Relaxed point defects in Cu2VO4 (I41/amd)

Each is one defect in a periodic cell, named by the atoms that it adds and removes. Nearby atoms may have rearranged, and its site needn't be the most stable one. Unless it was free, the lattice is the bulk crystal's, which may come from another functional.

One O vacancy (Cu20O39V10, net moment 8 μB), relaxed in r2SCAN:
69
Lattice="0 0 9.9557 -8.4081 -2.8027 -4.9778 2.8027 -8.4081 4.9778" pbc="T T T"
Cu -8.309 -2.793 -4.828
O -5.496 -2.823 -2.802
Cu -6.887 -4.205 -2.484
O -8.352 -2.825 -2.395
V -2.489 -1.539 -1.191
O -4.142 -7.04 -0.276
O -6.914 -6.887 -0.254
Cu -5.579 -5.504 -0.16
Cu -5.548 -8.38 -0.035
O -1.255 -1.523 0.032
Cu -5.928 -3.031 0.094
O -4.355 -4.105 0.223
V -2.887 -4.158 1.201
O -7.623 -3.133 1.302
O -2.603 -8.286 2.195
O -2.914 -5.537 2.207
O -2.813 -2.744 2.222
Cu -6.976 -6.973 2.369
Cu -4.163 -6.998 2.417
Cu -1.328 -6.85 2.37
Cu -1.381 -1.38 2.416
O -5.544 -8.357 2.612
O -5.613 -5.635 2.734
O 0.029 -2.721 2.703
O -0.038 -5.511 2.773
O -5.544 -2.773 2.869
V -5.52 -9.805 3.587
V -5.603 -4.241 3.767
V 0.021 -4.099 3.759
O -4.021 -9.823 4.453
O -1.135 -9.519 4.456
O -1.421 -4.2 4.731
Cu -2.7 -8.43 4.795
O -4.165 -4.277 4.762
O -7.027 -4.241 4.768
Cu -2.831 -2.852 4.854
Cu -2.793 -5.638 4.982
O -1.425 -1.468 4.957
O 1.474 -7.009 5.115
O -4.135 -7.107 5.205
O -1.406 -6.971 5.194
O -4.094 -1.4 5.187
V 0.045 -7.011 6.137
V -5.551 -7.135 6.213
V -0.535 -1.336 6.443
O 0.08 -5.584 7.118
O -5.588 -8.598 7.169
O 0.014 -8.423 7.153
O -5.556 -5.691 7.177
O -0.048 -2.833 7.155
Cu -4.176 -9.915 7.326
Cu -1.346 -4.309 7.449
Cu -1.392 -9.799 7.459
Cu -4.191 -4.26 7.474
O -2.781 -8.466 7.681
O -2.781 -5.621 7.658
O -2.721 -2.97 7.835
V -2.758 -7.048 8.663
O -1.303 -7.019 9.618
O 1.477 -7.018 9.569
Cu 0.062 -8.404 9.736
Cu 0.041 -5.656 9.942
Cu 0.079 -2.909 10.102
O -1.412 -4.264 10.231
O 1.406 -4.293 10.221
O -4.146 -9.764 10.268
V -2.688 -9.768 11.2
O 1.106 -8.83 12.512
Cu 1.201 -6.94 12.544
